Relaxed structures from a DFT study of interstitial H in amorphous InGaZnO4 (cooled at 3 K/ps)

They can include metastable forms and reference structures, such as a clean host or a free molecule. Learned potentials proposed many of the starting structures, and made any amorphous part.

A periodic cell (Ga24HIn24O96Zn24, charge -1), relaxed in r2SCAN:
169
Lattice="12.9457 0 0 0 12.9457 0 0 0 12.9457" pbc="T T T"
O 7.978 2.971 0.02
Zn 3.472 4.855 0.017
In 11.085 8.324 0.019
O 2.262 6.274 0.124
Zn 3.355 7.906 0.063
O 5.523 1.2 0.166
Zn 1.077 2.435 0.233
O 8.208 12.907 0.239
O 12.387 6.613 0.457
O 5.181 7.592 0.489
Ga 4.613 12.477 0.565
O 9.443 7.418 0.792
In 2.205 10.383 0.769
O 5.162 4.325 0.855
Ga 11.876 4.787 0.887
Ga 9.802 0.586 0.986
Zn 12.358 11.483 0.982
Zn 7.22 1.574 1.284
O 12.168 9.53 1.286
Ga 9.224 3.675 1.392
O 7.576 10.03 1.386
In 6.317 5.949 1.482
O 4.377 10.758 1.493
In 4.305 2.441 1.561
Zn 5.756 9.247 1.629
O 10.873 12.325 1.815
In 1.094 6.773 1.922
O 2.353 8.582 1.926
Ga 8.592 8.576 1.897
O 3.732 0.445 1.985
O 1.149 11.649 1.999
O 0.831 1.925 2.051
O 7.938 4.749 2.137
O 0.41 4.85 2.214
O 9.096 1.819 2.272
O 10.802 4.147 2.298
O 7.071 7.692 2.397
Zn 1.903 0.453 2.548
O 6.083 2.109 2.777
Ga 1.156 3.414 3.044
Ga 11.801 9.156 3.031
O 3.059 3.469 3.059
O 2.934 6.272 3.07
O 9.891 9.075 3.189
O 12.721 7.616 3.378
Ga 3.229 8.054 3.49
O 4.865 8.861 3.547
Zn 4.482 10.876 3.517
O 5.645 5.665 3.596
Zn 10.997 12.119 3.684
Ga 3.932 4.929 3.805
Zn 1.036 11.253 3.962
Ga 5.864 0.878 4.084
In 7.695 4.682 4.135
O 12.195 10.616 4.061
Zn 11.29 4.311 4.155
O 5.884 11.995 4.183
Zn 9.254 1.673 4.255
In 6.469 7.652 4.401
O 1.268 0.244 4.537
O 0.058 3.343 4.561
O 8.397 6.604 4.588
O 2.868 10.919 4.681
Ga 9.267 9.656 4.835
O 9.447 3.54 4.936
O 9.421 11.509 4.921
O 10.999 0.705 5.009
O 4.304 1.323 4.987
O 2.258 7.992 5.016
O 7.515 1.005 5.114
O 7.449 9.463 5.072
In 0.306 7.066 5.302
O 11.348 5.916 5.379
Zn 7.316 11.77 5.474
In 0.058 1.594 5.607
O 3.923 4.471 5.603
O 6.785 4.077 5.82
Ga 9.732 6.745 5.808
In 2.963 12.806 5.824
Ga 3.848 2.719 6.127
O 9.976 8.564 6.142
In 2.104 9.57 6.341
Ga 10.304 12.415 6.333
O 6.049 7.332 6.419
Zn 6.918 2.237 6.474
O 0.203 8.711 6.553
O 2.253 1.938 6.689
Ga 9.367 3.832 6.807
In 5.513 5.359 6.82
O 0.837 5.711 6.821
O 11.474 11.218 7.042
O 1.756 11.473 7.125
O 9.085 5.633 7.175
In 7.168 9.073 7.163
O 11.13 3.586 7.302
O 7.801 11.204 7.252
O 5.21 2.501 7.43
Zn 11.948 5.326 7.351
In 11.467 9.14 7.644
O 4.188 12.676 7.555
O 9.87 0.586 7.703
O 12.825 1.097 7.677
O 3.139 8.37 7.739
O 8.206 2.802 7.818
In 2.134 6.544 8.114
O 3.919 5.495 8.219
O 11.329 7.027 8.206
O 5.631 9.862 8.316
In 12.934 11.952 8.322
Zn 11.125 1.975 8.361
Ga 4.856 1.113 8.612
In 1.657 1.769 8.74
Zn 3.051 11.633 8.67
O 6.519 5.132 8.849
O 8.017 8.171 8.8
Zn 6.609 11.439 8.809
Ga 4.374 8.792 9.03
In 8.444 6.186 9.089
Ga 7.396 3.414 9.344
O 10.351 9.651 9.331
O 0.181 10.048 9.25
In 9.344 12.54 9.427
O 6.164 0.199 9.469
O 1.586 12.653 9.606
O 3.515 1.676 9.695
Ga 4.9 5.631 9.745
O 1.413 3.466 9.896
O 3.385 10.183 9.865
Ga 11.31 7.011 10.008
O 1.903 7.274 10.004
O 11.402 12.433 10.017
O 8.786 4.365 10.135
O 11.428 2.59 10.206
O 5.12 7.443 10.154
Ga 8.81 9.146 10.247
Zn 1.633 9.226 10.248
O 8.122 11.086 10.238
O 12.413 5.583 10.403
O 8.663 1.251 10.492
O 6.279 2.776 10.614
Ga 12.751 3.797 10.715
O 9.592 7.097 10.699
In 11.7 10.427 10.804
Zn 3.229 3.078 10.931
O 4.334 4.705 11.16
O 12.183 8.225 11.15
Zn 11.847 0.879 11.33
In 6.783 0.81 11.405
Zn 4.479 10.673 11.405
In 9.613 2.905 11.46
Ga 1.522 12.528 11.472
O 7.495 8.896 11.584
In 0.786 6.737 11.663
O 0.748 1.176 11.772
Ga 6.126 7.721 11.767
H 4.827 9.19 11.892
O 9.999 9.988 12.039
Zn 6.313 4.005 12.146
O 0.221 11.334 12.138
O 5.884 11.774 12.135
O 6.98 6.015 12.214
O 1.973 8.964 12.191
Zn 8.95 6.096 12.331
O 3.073 11.929 12.335
O 12.912 3.899 12.545
In 7.913 10.881 12.476
O 10.72 1.564 12.718
O 10.126 4.585 12.813
O 2.944 2.956 12.884

A periodic cell (Ga24HIn24O96Zn24, charge -1), relaxed in HSE06:
169
Lattice="12.9457 0 0 0 12.9457 0 0 0 12.9457" pbc="T T T"
O 7.978 2.978 0.026
In 11.108 8.369 0.05
O 5.524 1.201 0.146
O 2.242 6.268 0.127
Zn 3.345 7.886 0.092
Zn 1.082 2.451 0.224
O 8.223 12.892 0.254
O 12.389 6.618 0.478
O 5.188 7.595 0.482
Ga 4.618 12.484 0.555
O 5.164 4.334 0.84
O 9.463 7.447 0.768
In 2.238 10.389 0.796
Ga 11.871 4.793 0.89
Ga 9.81 0.581 0.993
Zn 12.357 11.457 0.987
Zn 7.228 1.56 1.27
O 12.21 9.512 1.333
O 7.578 10.002 1.345
Ga 9.222 3.679 1.398
In 4.308 2.447 1.539
In 6.325 5.942 1.474
O 4.378 10.766 1.49
Zn 5.758 9.248 1.61
O 10.904 12.353 1.833
In 1.089 6.767 1.938
O 2.355 8.569 1.937
Ga 8.602 8.575 1.892
O 3.729 0.461 1.955
O 0.851 1.935 2.044
O 1.166 11.64 2.003
O 7.93 4.737 2.154
O 0.407 4.848 2.222
O 9.105 1.824 2.268
O 10.797 4.163 2.299
O 7.092 7.674 2.385
Zn 1.904 0.453 2.535
O 6.069 2.08 2.749
Ga 1.165 3.415 3.041
O 3.068 3.477 3.041
O 2.91 6.271 3.107
Ga 11.811 9.145 3.064
O 9.896 9.077 3.19
O 12.735 7.609 3.409
Ga 3.224 8.051 3.502
O 4.865 8.849 3.531
Zn 4.487 10.861 3.529
O 5.639 5.669 3.577
Zn 11.001 12.104 3.694
Ga 3.933 4.929 3.8
Zn 1.045 11.255 3.961
Ga 5.85 0.872 4.069
In 7.708 4.699 4.146
O 12.204 10.61 4.081
Zn 9.246 1.681 4.25
Zn 11.312 4.318 4.151
O 5.894 11.993 4.153
In 6.472 7.64 4.369
O 1.275 0.241 4.542
O 0.066 3.315 4.556
O 8.403 6.604 4.604
O 2.876 10.921 4.705
Ga 9.27 9.643 4.843
O 9.442 3.542 4.943
O 9.429 11.495 4.941
O 11.003 0.69 5.027
O 4.297 1.303 4.986
O 2.258 8.021 5.027
O 7.499 1.013 5.098
O 7.457 9.428 5.051
In 0.319 7.088 5.328
O 11.365 5.918 5.384
Zn 7.327 11.781 5.438
In 0.059 1.574 5.596
O 3.925 4.453 5.593
O 6.765 4.101 5.806
Ga 9.751 6.745 5.81
In 2.953 12.8 5.834
Ga 3.846 2.704 6.119
O 10.019 8.558 6.124
Ga 10.311 12.409 6.347
O 6.003 7.33 6.367
In 2.105 9.574 6.362
Zn 6.917 2.261 6.456
O 0.207 8.729 6.568
O 2.255 1.928 6.691
Ga 9.384 3.831 6.81
In 5.491 5.369 6.803
O 0.853 5.744 6.84
In 7.084 9.068 7.117
O 11.447 11.208 7.098
O 1.738 11.469 7.133
O 9.108 5.629 7.173
O 7.745 11.166 7.208
O 11.136 3.59 7.313
O 5.205 2.48 7.413
Zn 11.961 5.333 7.355
O 4.169 12.662 7.555
O 9.863 0.574 7.716
O 12.828 1.083 7.662
In 11.468 9.131 7.656
O 8.201 2.816 7.806
O 3.124 8.381 7.767
In 2.135 6.56 8.144
O 3.923 5.527 8.213
O 11.356 7.035 8.215
O 5.626 9.848 8.349
In 12.93 11.944 8.34
Zn 11.14 1.974 8.356
Ga 4.84 1.104 8.595
In 1.648 1.765 8.728
O 7.998 8.139 8.704
Zn 3.025 11.635 8.683
O 6.515 5.133 8.832
Zn 6.61 11.451 8.772
In 8.441 6.16 9.068
Ga 4.358 8.797 9.06
Ga 7.385 3.409 9.335
O 0.161 10.06 9.285
O 10.366 9.553 9.387
O 6.142 0.194 9.464
In 9.353 12.584 9.462
O 1.57 12.665 9.614
O 3.502 1.685 9.665
Ga 4.909 5.64 9.736
O 1.377 3.444 9.886
O 3.377 10.189 9.88
Ga 11.297 7.038 10.014
O 1.869 7.274 10.029
O 11.391 12.434 10.025
O 8.768 4.346 10.131
Ga 8.729 9.137 10.117
O 11.408 2.591 10.212
O 5.124 7.444 10.161
O 8.157 11.08 10.197
Zn 1.619 9.231 10.286
O 12.388 5.588 10.415
O 8.631 1.254 10.512
O 6.274 2.777 10.608
Ga 12.727 3.801 10.713
O 9.564 7.06 10.651
In 11.677 10.438 10.824
Zn 3.219 3.079 10.91
O 4.317 4.709 11.131
O 12.172 8.217 11.185
Zn 11.851 0.889 11.341
In 6.751 0.803 11.391
Zn 4.481 10.684 11.415
In 9.594 2.906 11.47
O 7.537 8.897 11.536
Ga 1.516 12.522 11.483
In 0.758 6.709 11.675
O 0.747 1.166 11.79
Ga 6.143 7.74 11.767
H 4.911 9.199 11.872
Zn 6.329 4.005 12.145
O 0.213 11.339 12.135
O 5.911 11.777 12.135
O 6.987 6.031 12.224
O 2.026 9.005 12.214
O 10.087 10.113 12.179
Zn 8.966 6.114 12.319
O 3.079 11.937 12.336
O 12.902 3.91 12.541
In 7.975 10.877 12.463
O 10.696 1.562 12.708
O 10.118 4.583 12.82
O 2.95 2.963 12.868
Zn 3.476 4.859 12.935

A periodic cell (Ga24HIn24O96Zn24, charge -1), relaxed in r2SCAN:
169
Lattice="12.9457 0 0 0 12.9457 0 0 0 12.9457" pbc="T T T"
O 2.841 2.966 0.046
O 2.301 6.348 0.044
O 5.439 1.165 0.124
Zn 3.415 4.844 0.082
In 11.14 8.361 0.114
Zn 0.953 2.419 0.262
O 8.228 12.891 0.353
O 12.404 6.605 0.52
O 5.231 7.749 0.506
Ga 4.621 12.448 0.607
O 9.507 7.369 0.813
In 2.403 10.301 0.777
Ga 9.856 0.548 0.996
O 5.08 4.348 0.961
Ga 11.993 4.806 0.982
Zn 12.427 11.408 0.964
Zn 7.225 1.569 1.244
O 12.305 9.478 1.373
O 7.664 9.973 1.431
In 4.292 2.418 1.595
Ga 9.392 3.692 1.592
In 6.31 5.918 1.566
Zn 5.806 9.275 1.633
O 4.42 10.767 1.551
O 10.976 12.339 1.817
In 1.208 6.855 1.898
Ga 8.664 8.515 1.946
O 1.253 11.648 1.901
O 3.765 0.433 2.062
O 0.798 1.946 2.098
O 0.597 4.868 2.147
O 9.185 1.885 2.235
O 7.92 4.585 2.172
O 2.22 8.718 2.166
O 10.932 4.271 2.42
O 7.153 7.619 2.445
Zn 1.905 0.468 2.498
O 6.119 2.077 2.736
Ga 1.216 3.433 3.069
O 3.103 3.454 3.139
O 3.018 6.302 3.066
Ga 11.911 9.111 3.112
O 9.976 9.041 3.228
O 12.762 7.524 3.421
Ga 3.269 8.082 3.547
O 4.926 8.868 3.563
Zn 4.545 10.86 3.576
O 5.688 5.653 3.651
Zn 11.088 12.11 3.671
Zn 1.126 11.256 3.845
Ga 3.957 4.945 3.851
Ga 5.891 0.885 4.071
O 12.281 10.631 4.071
In 7.716 4.721 4.191
O 5.933 12.01 4.206
Zn 9.29 1.704 4.268
Zn 11.36 4.358 4.296
In 6.512 7.676 4.428
O 1.315 0.256 4.505
O 0.126 3.39 4.593
O 8.455 6.623 4.641
O 2.902 10.947 4.684
O 9.485 3.567 4.948
Ga 9.331 9.638 4.857
O 9.466 11.505 4.937
O 11.053 0.722 4.967
O 4.364 1.364 5.012
O 7.551 1.052 5.093
O 2.397 7.947 5.141
O 7.509 9.51 5.11
In 0.404 7.045 5.338
Zn 7.43 11.785 5.415
O 11.392 5.941 5.473
In 0.132 1.605 5.588
O 3.924 4.5 5.662
In 3.009 12.843 5.806
O 6.796 4.141 5.88
Ga 9.778 6.772 5.883
Ga 3.868 2.733 6.175
O 10.004 8.587 6.2
In 2.059 9.657 6.287
Ga 10.386 12.455 6.293
O 6.03 7.341 6.41
O 0.15 8.821 6.363
Zn 6.899 2.28 6.451
O 2.242 1.965 6.677
Ga 9.408 3.851 6.822
In 5.481 5.393 6.894
O 0.886 5.721 6.888
O 11.407 11.209 7.133
O 1.767 11.581 7.12
O 9.119 5.643 7.236
In 7.006 9.168 7.161
O 11.164 3.593 7.321
O 5.164 10.174 7.292
Zn 11.993 5.33 7.43
O 7.69 11.388 7.352
O 5.221 2.575 7.478
O 9.84 0.602 7.632
O 4.25 12.915 7.599
O 12.793 1.097 7.651
In 11.539 9.13 7.65
O 8.233 2.808 7.78
O 2.737 8.576 7.947
Zn 5.912 11.852 7.987
In 2.116 6.58 8.225
O 11.441 7.052 8.204
Zn 11.079 1.952 8.347
O 3.926 5.595 8.345
In 12.917 11.955 8.359
Ga 4.375 9.097 8.578
In 1.577 1.827 8.716
O 7.932 8.191 8.722
Zn 3.013 11.843 8.659
Ga 4.939 1.395 8.937
O 6.476 5.171 8.924
H 5.499 8.175 9.016
In 8.396 6.164 9.111
O 0.193 10.018 9.245
In 9.184 12.433 9.24
Ga 7.34 3.402 9.263
O 10.437 9.274 9.484
O 1.525 12.7 9.637
O 3.36 1.73 9.744
O 3.608 10.364 9.763
O 5.701 12.762 9.752
O 1.29 3.502 9.916
Ga 4.86 5.608 9.91
O 11.313 12.358 9.941
Ga 11.223 7.195 9.999
O 6.105 2.415 10.122
O 1.896 7.201 10.149
O 11.333 2.548 10.2
O 8.664 4.287 10.182
Ga 8.692 9.133 10.152
Zn 1.767 9.227 10.162
O 8.283 10.977 10.337
O 8.595 1.104 10.411
O 12.207 5.588 10.402
Ga 12.594 3.808 10.696
O 9.508 6.99 10.704
In 11.699 10.408 10.831
O 4.92 7.16 10.876
Zn 4.701 11.383 10.938
Zn 3.018 3.03 11.055
O 4.459 4.421 11.232
O 12.212 8.204 11.245
Zn 11.791 0.791 11.257
In 6.808 0.757 11.454
In 9.493 2.79 11.455
Ga 1.531 12.546 11.522
O 7.527 8.842 11.603
In 0.664 6.564 11.666
O 0.671 1.168 11.796
Ga 6.358 7.528 11.963
O 2.304 9.111 12.067
O 0.235 11.323 12.1
Zn 6.181 3.93 12.197
Zn 3.568 7.706 12.247
O 10.172 10.117 12.293
O 5.986 11.659 12.297
O 3.156 12.035 12.284
O 7.096 5.864 12.434
Zn 9.061 5.99 12.39
O 12.895 3.957 12.522
In 8.062 10.845 12.534
O 7.65 2.741 12.623
O 10.686 1.506 12.661
O 10.065 4.389 12.918

A periodic cell (Ga24HIn24O96Zn24, charge -1), relaxed in HSE06:
169
Lattice="12.9457 0 0 0 12.9457 0 0 0 12.9457" pbc="T T T"
O 2.855 2.972 0.028
O 2.299 6.345 0.041
O 5.426 1.159 0.098
Zn 3.424 4.844 0.069
In 11.144 8.373 0.115
Zn 0.972 2.424 0.258
O 8.236 12.871 0.383
O 12.421 6.609 0.528
O 5.244 7.757 0.504
Ga 4.612 12.452 0.594
O 9.519 7.384 0.801
In 2.417 10.296 0.789
Ga 9.857 0.549 1.008
O 5.084 4.359 0.964
Ga 12.014 4.814 0.995
Zn 12.428 11.399 0.972
Zn 7.222 1.545 1.224
O 12.287 9.473 1.384
O 7.665 9.95 1.406
O 4.417 10.776 1.55
In 4.294 2.419 1.579
Ga 9.399 3.699 1.606
In 6.326 5.91 1.575
Zn 5.803 9.283 1.628
O 10.995 12.364 1.83
In 1.217 6.849 1.908
Ga 8.666 8.508 1.945
O 1.262 11.63 1.904
O 3.751 0.447 2.026
O 0.82 1.953 2.095
O 9.196 1.896 2.236
O 7.924 4.579 2.197
O 0.606 4.871 2.163
O 2.231 8.702 2.155
O 10.938 4.293 2.418
Zn 1.901 0.459 2.492
O 7.168 7.602 2.451
O 6.104 2.042 2.707
Ga 1.228 3.43 3.074
O 3.113 3.463 3.126
O 3.011 6.306 3.093
Ga 11.905 9.103 3.118
O 9.971 9.035 3.233
O 12.778 7.531 3.433
Ga 3.268 8.085 3.55
O 5.69 5.657 3.646
O 4.927 8.863 3.556
Zn 4.541 10.856 3.585
Zn 11.079 12.097 3.682
Ga 3.963 4.946 3.849
Zn 1.123 11.255 3.848
Ga 5.886 0.88 4.064
O 12.28 10.622 4.068
In 7.728 4.742 4.207
O 5.942 12.008 4.18
Zn 9.279 1.714 4.268
Zn 11.376 4.363 4.295
In 6.514 7.675 4.419
O 1.31 0.25 4.511
O 0.126 3.359 4.588
O 8.46 6.628 4.658
O 2.9 10.954 4.7
Ga 9.334 9.626 4.866
O 11.046 0.706 4.992
O 4.353 1.346 5.001
O 9.485 3.577 4.956
O 9.472 11.49 4.955
O 7.538 1.067 5.077
O 2.383 7.98 5.133
O 7.517 9.482 5.11
In 0.407 7.077 5.351
Zn 7.425 11.764 5.394
O 11.404 5.949 5.472
In 0.123 1.584 5.582
O 3.932 4.487 5.654
In 2.996 12.843 5.811
O 6.79 4.166 5.877
Ga 9.791 6.775 5.888
Ga 3.867 2.72 6.161
O 10.034 8.582 6.194
In 2.06 9.663 6.301
Ga 10.38 12.443 6.316
Zn 6.907 2.302 6.436
O 6.019 7.337 6.389
O 0.154 8.836 6.383
O 2.242 1.96 6.674
Ga 9.421 3.863 6.825
In 5.468 5.404 6.882
O 0.898 5.755 6.889
In 6.979 9.165 7.15
O 1.758 11.579 7.123
O 9.139 5.651 7.245
O 11.409 11.209 7.159
O 11.167 3.604 7.332
O 5.143 10.155 7.298
O 7.649 11.351 7.311
Zn 12.007 5.342 7.421
O 5.219 2.554 7.452
O 12.799 1.095 7.644
O 4.24 12.905 7.586
O 9.843 0.58 7.666
In 11.541 9.131 7.663
O 8.238 2.823 7.766
O 2.736 8.568 7.939
Zn 5.901 11.835 7.984
In 2.121 6.59 8.233
O 11.463 7.061 8.219
Zn 11.091 1.961 8.348
O 3.931 5.616 8.342
In 12.92 11.954 8.369
Ga 4.363 9.089 8.585
In 1.574 1.829 8.702
O 7.929 8.193 8.7
Zn 3.004 11.844 8.659
Ga 4.929 1.385 8.909
O 6.474 5.177 8.908
H 5.496 8.164 9.016
In 8.386 6.165 9.101
Ga 7.331 3.405 9.244
O 0.187 10.031 9.265
In 9.232 12.458 9.305
O 10.435 9.273 9.491
O 1.519 12.709 9.638
O 3.356 1.739 9.709
O 5.678 12.757 9.742
O 3.601 10.361 9.759
O 1.27 3.475 9.919
Ga 4.869 5.619 9.902
Ga 11.224 7.181 10.008
O 11.327 12.362 9.964
O 6.101 2.398 10.076
O 1.88 7.211 10.146
Ga 8.68 9.146 10.121
O 11.319 2.558 10.21
O 8.64 4.28 10.179
Zn 1.765 9.236 10.179
O 8.3 10.988 10.333
O 8.578 1.101 10.438
O 12.227 5.592 10.427
Ga 12.589 3.808 10.712
O 9.508 6.958 10.681
In 11.692 10.408 10.836
O 4.933 7.158 10.882
Zn 4.69 11.39 10.939
Zn 3.037 3.027 11.035
O 4.47 4.426 11.215
Zn 11.795 0.815 11.275
O 12.197 8.199 11.254
In 6.774 0.769 11.432
In 9.469 2.793 11.464
Ga 1.52 12.531 11.522
O 7.534 8.844 11.576
In 0.667 6.588 11.674
O 0.672 1.147 11.823
Ga 6.367 7.537 11.968
O 2.321 9.119 12.082
O 0.226 11.314 12.1
Zn 6.184 3.953 12.209
Zn 3.576 7.705 12.259
O 10.182 10.131 12.302
O 5.991 11.663 12.29
O 3.15 12.029 12.277
Zn 9.066 5.994 12.387
O 12.874 3.94 12.538
O 7.099 5.879 12.453
In 8.065 10.849 12.529
O 7.622 2.726 12.603
O 10.653 1.503 12.655
O 10.036 4.377 12.922

A periodic cell (Ga24HIn24O96Zn24, charge -1), relaxed in r2SCAN:
169
Lattice="12.9457 0 0 0 12.9457 0 0 0 12.9457" pbc="T T T"
O 2.883 2.976 0.011
Zn 3.459 4.861 0.046
Zn 3.393 7.911 0.028
O 2.29 6.294 0.092
In 11.177 8.379 0.139
O 5.427 1.139 0.164
O 8.203 12.922 0.249
Zn 1.029 2.375 0.331
O 5.251 7.84 0.332
O 12.466 6.638 0.521
Ga 4.602 12.426 0.647
In 2.171 10.391 0.675
O 5.145 4.336 0.836
O 9.521 7.4 0.794
Ga 9.792 0.56 0.994
Ga 12.042 4.855 1.022
Zn 12.348 11.431 1.007
Zn 7.204 1.763 1.242
In 6.352 5.903 1.445
O 12.351 9.483 1.414
O 7.686 9.998 1.436
O 4.321 10.745 1.513
In 4.287 2.433 1.575
Ga 9.44 3.751 1.637
Zn 5.824 9.361 1.575
O 2.442 8.594 1.841
O 10.899 12.359 1.837
Ga 8.673 8.526 1.942
In 1.182 6.831 1.977
O 1.186 11.653 1.999
O 3.779 0.439 2.106
O 7.914 4.593 2.121
O 0.862 1.931 2.166
O 9.153 1.926 2.203
O 0.611 4.861 2.201
O 7.147 7.601 2.345
O 10.954 4.35 2.451
Zn 1.932 0.439 2.607
O 6.093 2.161 2.748
Ga 1.243 3.432 3.12
O 3.131 3.492 3.107
O 3.048 6.344 3.083
O 9.989 9.034 3.228
Ga 11.93 9.114 3.16
Ga 3.352 8.148 3.419
O 12.823 7.564 3.501
O 5.002 8.926 3.46
Zn 4.488 10.928 3.508
O 5.706 5.667 3.562
Zn 11.066 12.127 3.69
Ga 3.988 4.968 3.836
Ga 5.864 0.893 4.021
Zn 1.106 11.278 3.975
In 7.693 4.74 4.148
O 12.253 10.653 4.099
O 5.946 12.018 4.101
Zn 9.267 1.711 4.269
Zn 11.394 4.399 4.332
In 6.532 7.682 4.351
O 1.288 0.267 4.589
O 0.147 3.405 4.633
O 8.474 6.632 4.609
O 2.953 11.054 4.722
O 9.457 3.59 4.867
O 2.386 8.267 4.914
Ga 9.348 9.638 4.861
O 9.467 11.504 4.936
O 11.02 0.741 4.984
O 7.53 1.05 5.036
O 4.368 1.37 5.014
O 7.516 9.498 5.061
In 0.59 7.061 5.427
Zn 7.405 11.802 5.359
In 0.092 1.629 5.633
O 3.95 4.507 5.633
O 11.414 5.93 5.552
O 6.799 4.15 5.849
Ga 9.779 6.756 5.893
In 3.034 12.879 5.879
Ga 3.869 2.756 6.17
O 9.981 8.581 6.228
O 6.023 7.383 6.334
Ga 10.379 12.444 6.304
Zn 6.823 2.275 6.383
O 0.203 8.889 6.427
In 2.137 9.692 6.355
O 2.284 1.931 6.71
Ga 9.35 3.838 6.745
In 5.514 5.426 6.886
In 7.131 9.09 7.122
O 11.445 11.222 7.117
O 11.089 3.523 7.229
O 9.102 5.616 7.225
O 7.662 11.346 7.245
O 1.807 11.596 7.184
Zn 11.98 5.264 7.416
O 5.202 2.505 7.459
O 8.238 2.686 7.64
O 9.886 0.563 7.688
O 12.807 1.119 7.696
In 11.548 9.119 7.688
O 4.351 12.745 7.653
O 3.026 8.517 7.838
O 0.837 4.72 7.905
In 1.989 6.557 7.888
O 3.845 5.642 8.211
Zn 6.053 11.744 8.218
O 11.485 7.026 8.258
O 5.616 9.853 8.276
Zn 11.09 1.988 8.364
In 12.932 11.971 8.356
In 1.589 1.846 8.733
O 7.97 8.109 8.718
Zn 3.049 11.768 8.726
H 0.959 4.384 8.822
Ga 4.949 1.363 8.935
O 6.399 5.337 8.864
Ga 4.347 8.849 9.05
In 8.325 6.044 9.12
O 0.168 10.053 9.265
In 9.303 12.403 9.294
Ga 7.709 2.781 9.357
O 10.335 9.565 9.398
O 3.384 1.756 9.734
Ga 4.803 5.731 9.743
O 1.55 12.705 9.655
O 1.797 7.247 9.878
O 3.485 10.293 9.947
O 5.683 12.771 9.867
Ga 11.26 6.981 10.049
Ga 8.642 9.204 10.042
O 11.36 12.394 10.013
O 6.098 2.425 10.13
O 1.297 3.401 10.113
O 8.674 4.153 10.104
Zn 1.7 9.205 10.129
O 11.345 2.585 10.233
O 8.545 1.242 10.258
O 5.007 7.554 10.303
O 8.214 11.069 10.346
O 12.321 5.573 10.626
O 9.528 6.879 10.654
In 11.69 10.41 10.848
Ga 12.614 3.788 10.871
Zn 3.102 3.089 11.029
Zn 4.681 11.366 10.995
O 4.426 4.639 11.15
O 12.107 8.223 11.2
Zn 11.809 0.848 11.289
In 6.803 0.74 11.522
In 9.554 2.889 11.548
Ga 1.515 12.544 11.517
In 0.814 6.836 11.638
O 7.582 8.866 11.555
Ga 6.269 7.643 11.727
O 0.656 1.125 11.893
Zn 6.183 3.97 11.95
O 2.023 8.934 12.096
O 7.005 5.968 12.231
O 0.299 11.261 12.182
O 3.114 12.014 12.32
Zn 8.999 6.078 12.377
O 10.224 10.194 12.374
O 5.965 11.602 12.358
O 7.606 2.75 12.534
In 8.086 10.842 12.53
O 10.637 1.495 12.658
O 12.76 3.76 12.688
O 10.002 4.471 12.941
